Relaxed structures: I4/mmm Ba2SnO4(001) on F-43m ZnTe(110)

3 cells of Ba2SnO4(001) on 2 of ZnTe(110), with [010] along [1-10]; the film is strained by +3.8% and −2.1% in the plane and −0.4% along its normal. The learned potential PET-MAD placed the film on the substrate, for up to three pairs of terminations. DFT then relaxed up to 6 Å on each side of the interface, with the rest of the substrate held and the rest of the film rigid, and the same atoms of each slab alone.

The strained slab of I4/mmm Ba2SnO4(001) alone (18 Ba, 36 O and 9 Sn atoms), relaxed in r2SCAN+rVV10:
63
Lattice="4.303 0 0 0 12.1707 0 0 0 30.72" pbc="T T F"
O 4.296 3.345 6.717
O 4.296 7.401 6.717
O 4.296 11.459 6.717
Ba 2.143 1.318 6.841
Ba 2.143 5.375 6.841
Ba 2.143 9.432 6.841
O 2.144 3.345 8.744
Sn 4.295 3.345 8.749
O 2.144 7.402 8.744
Sn 4.295 7.402 8.749
O 2.144 11.459 8.744
Sn 4.295 11.459 8.749
O 4.296 1.317 8.764
O 4.296 5.374 8.765
O 4.296 9.431 8.764
Ba 2.144 1.317 10.689
Ba 2.144 5.373 10.689
Ba 2.143 9.43 10.689
O 4.296 3.345 10.812
O 4.296 7.403 10.812
O 4.296 11.459 10.812
O 2.145 1.315 13.294
O 2.145 5.372 13.294
O 2.145 9.429 13.294
Ba 4.297 3.344 13.424
Ba 4.297 7.401 13.424
Ba 4.297 11.458 13.424
Sn 2.145 1.316 15.36
O 4.297 1.316 15.36
O 2.146 3.344 15.36
Sn 2.145 5.372 15.36
O 4.297 5.373 15.36
O 2.146 7.401 15.36
Sn 2.145 9.429 15.36
O 4.297 9.429 15.36
O 2.146 11.458 15.36
Ba 4.297 3.344 17.295
Ba 4.297 7.401 17.295
Ba 4.297 11.458 17.295
O 2.146 1.316 17.425
O 2.146 5.373 17.425
O 2.146 9.429 17.425
O 4.295 3.349 19.9
O 4.295 7.406 19.9
O 4.295 11.463 19.9
Ba 2.14 1.315 20.032
Ba 2.14 5.372 20.032
Ba 2.14 9.429 20.032
O 4.291 1.319 21.949
O 4.291 5.376 21.949
O 4.291 9.433 21.949
O 2.144 3.345 21.97
Sn 4.295 3.348 21.962
O 2.144 7.402 21.97
Sn 4.295 7.405 21.962
O 2.144 11.459 21.97
Sn 4.295 11.462 21.962
Ba 2.146 1.316 23.888
Ba 2.146 5.373 23.888
Ba 2.146 9.43 23.888
O 4.291 3.346 23.995
O 4.291 7.403 23.995
O 4.291 11.46 23.995
